Relaxed surfaces of YZnGe (P63/mmc)

Miller indices refer to the conventional cell with roughly a = 4.2 Å, c = 15.7 Å. A slab's termination, or an adsorbate's site, needn't be the most stable one. Unless it was free, the lattice is the bulk crystal's, which may come from another functional.

A (10-14) slab (16 Ge, 16 Y and 16 Zn atoms), relaxed in r2SCAN:
48
Lattice="4.1889 0 0 0 21.5183 0 0 0 24.6874" pbc="T T F"
Zn 2.094 3.867 7.905
Ge 0 8.985 7.855
Ge 2.094 14.402 7.952
Zn 0 19.909 7.984
Y 2.094 11.104 8.34
Y 2.094 0.427 8.395
Y 0 5.908 8.351
Y 0 16.47 8.361
Ge 2.094 18.713 8.553
Ge 0 2.749 8.687
Zn 0 13.456 8.692
Zn 2.094 8.269 8.894
Zn 0 1.043 10.454
Ge 2.094 6.398 10.497
Ge 0 11.931 10.613
Zn 2.094 17.457 10.703
Y 0 19.548 10.933
Y 2.094 3.397 10.988
Y 0 8.778 11.017
Y 2.094 14.15 11.031
Zn 2.094 10.903 11.316
Ge 0 16.349 11.353
Ge 2.094 0.411 11.528
Zn 0 5.908 11.67
Zn 2.094 20.005 13.018
Ge 0 3.983 13.159
Ge 2.094 9.564 13.334
Zn 0 15.01 13.372
Y 0 0.997 13.699
Y 0 11.763 13.656
Y 2.094 17.135 13.67
Y 2.094 6.365 13.754
Zn 0 8.456 13.985
Ge 2.094 13.981 14.074
Zn 2.094 3.351 14.234
Ge 0 19.515 14.19
Zn 0 17.644 15.793
Ge 2.094 1.645 16
Zn 2.094 12.457 15.996
Ge 0 7.2 16.134
Y 0 3.967 16.292
Y 2.094 9.442 16.327
Y 0 14.809 16.347
Y 2.094 20.005 16.336
Zn 2.094 6.004 16.703
Ge 0 11.511 16.735
Zn 0 0.528 16.783
Ge 2.094 16.928 16.832

A (10-13) slab (16 Ge, 16 Y and 16 Zn atoms), relaxed in r2SCAN with the first 19 atoms held:
48
Lattice="4.1889 0 0 2.0944 19.2592 0 0 0 26.8403" pbc="T T F"
Zn 4.189 7.107 11.276
Y 2.094 18.437 11.708
Zn 4.189 16.395 11.775
Ge 2.094 1.636 11.926
Ge 2.094 10.924 12.425
Y 4.189 13.109 12.456
Ge 2.094 15.295 12.487
Ge 4.189 5.324 12.986
Zn 4.189 9.824 13.137
Y 2.094 7.782 13.204
Zn 4.189 19.112 13.636
Y 4.189 2.455 13.953
Zn 2.094 5.057 14.269
Y 4.189 16.387 14.701
Zn 2.094 14.345 14.768
Ge 2.094 18.845 14.919
Ge 4.189 8.874 15.418
Y 2.094 11.06 15.449
Ge 4.189 13.245 15.48
Zn 2.094 4.589 7.812
Y 4.189 6.643 8.114
Zn 2.094 9.408 8.234
Y 2.094 1.245 8.808
Ge 4.189 3.569 8.758
Zn 2.094 18.425 8.765
Zn 2.094 11.846 9.19
Ge 4.189 13.055 9.448
Ge 4.189 17.325 9.44
Y 2.094 15.054 9.531
Ge 2.094 7.473 10.026
Y 4.189 9.967 10.247
Zn 4.189 2.082 10.743
Y 2.094 4.553 10.955
Ge 2.094 3.327 15.976
Y 4.189 5.712 16.221
Zn 2.094 7.794 16.192
Zn 2.094 17.136 16.735
Zn 4.189 2.721 17.065
Y 2.094 0.275 17.178
Zn 4.189 12.051 17.656
Y 2.094 14.387 17.688
Ge 4.189 16.485 17.829
Y 4.189 9.1 18.388
Ge 2.094 6.855 18.533
Ge 2.094 11.193 18.514
Ge 4.189 1.413 19.071
Y 2.094 3.495 19.13
Zn 4.189 5.727 19.154

A (11-28) slab (32 Ge, 32 Y and 32 Zn atoms), relaxed in r2SCAN:
96
Lattice="7.2553 0 0 0 23.0917 0 0 0 25.8815" pbc="T T F"
Ge 6.044 2.359 7.806
Ge 1.211 13.905 7.806
Ge 6.101 8.138 7.922
Ge 1.154 19.684 7.922
Y 7.226 5.138 8.027
Zn 1.305 8.311 7.979
Y 7.23 10.926 8.024
Y 0.03 16.684 8.027
Zn 5.95 19.857 7.979
Y 0.025 22.472 8.024
Zn 1.186 2.488 8.146
Zn 6.069 14.034 8.146
Ge 2.408 0.622 9.178
Ge 4.848 12.168 9.178
Y 3.696 3.583 9.265
Ge 2.43 6.5 9.274
Zn 4.847 6.554 9.254
Y 3.747 9.392 9.271
Y 3.56 15.128 9.265
Ge 4.825 18.046 9.274
Zn 2.408 18.099 9.254
Y 3.508 20.938 9.271
Zn 4.851 0.901 9.387
Zn 2.404 12.447 9.387
Zn 1.255 4.88 10.682
Ge 1.239 10.685 10.674
Zn 6 16.426 10.682
Ge 6.017 22.231 10.674
Y 7.229 2.116 10.797
Y 0.034 7.881 10.811
Y 0.027 13.661 10.797
Y 7.221 19.427 10.811
Ge 6.055 5.091 10.85
Ge 1.2 16.637 10.85
Zn 6.065 11.007 11.036
Zn 1.19 22.553 11.036
Zn 4.836 3.297 11.989
Zn 2.42 14.843 11.989
Y 3.635 0.624 12.147
Ge 4.856 9.134 12.1
Y 3.62 12.17 12.147
Ge 2.399 20.68 12.1
Y 3.63 6.385 12.192
Y 3.626 17.931 12.192
Ge 2.422 3.574 12.344
Ge 4.833 15.119 12.344
Zn 2.44 9.496 12.446
Zn 4.815 21.042 12.446
Zn 1.188 1.733 13.436
Zn 6.068 13.279 13.436
Ge 1.205 7.656 13.538
Ge 6.05 19.202 13.538
Y 7.253 4.844 13.689
Y 7.248 10.605 13.734
Y 0.002 16.39 13.689
Y 0.008 22.151 13.734
Ge 6.027 2.096 13.782
Ge 1.228 13.641 13.782
Zn 6.047 7.932 13.893
Zn 1.208 19.478 13.893
Zn 4.818 0.222 14.845
Zn 2.438 11.768 14.845
Ge 4.828 6.138 15.031
Ge 2.428 17.684 15.031
Y 3.593 3.348 15.07
Y 3.654 9.114 15.085
Y 3.662 14.894 15.07
Y 3.601 20.66 15.085
Ge 2.389 0.544 15.208
Zn 2.372 6.349 15.199
Ge 4.866 12.09 15.208
Zn 4.883 17.895 15.199
Zn 6.032 10.328 16.495
Zn 1.223 21.874 16.495
Y 7.136 1.837 16.61
Ge 1.198 4.729 16.607
Zn 6.036 4.676 16.627
Y 7.187 7.647 16.617
Y 0.119 13.383 16.61
Zn 1.219 16.221 16.627
Ge 6.058 16.275 16.607
Y 0.068 19.192 16.617
Ge 1.22 10.607 16.703
Ge 6.035 22.153 16.703
Zn 2.442 8.741 17.735
Zn 4.814 20.287 17.735
Y 3.653 0.303 17.857
Zn 2.323 2.918 17.903
Y 3.657 6.091 17.855
Y 3.602 11.849 17.857
Zn 4.933 14.464 17.903
Y 3.598 17.637 17.855
Ge 4.782 3.091 17.96
Ge 2.474 14.637 17.96
Ge 4.839 8.87 18.075
Ge 2.417 20.416 18.075

A (0001) slab (4 Ge, 4 Y and 4 Zn atoms), relaxed in r2SCAN with the first 5 atoms held:
12
Lattice="4.1889 0 0 -2.0944 3.6277 0 0 0 29.5431" pbc="T T F"
Ge 2.094 1.209 13.443
Zn 0 2.418 13.948
Y 0 0 15.595
Zn 0 2.418 17.241
Ge 2.094 1.209 17.746
Y 0 0 7.737
Zn 2.094 1.209 9.262
Ge 0 2.418 9.765
Y 0 0 11.642
Y 0 0 19.662
Ge 0 2.418 21.301
Zn 2.094 1.209 21.642
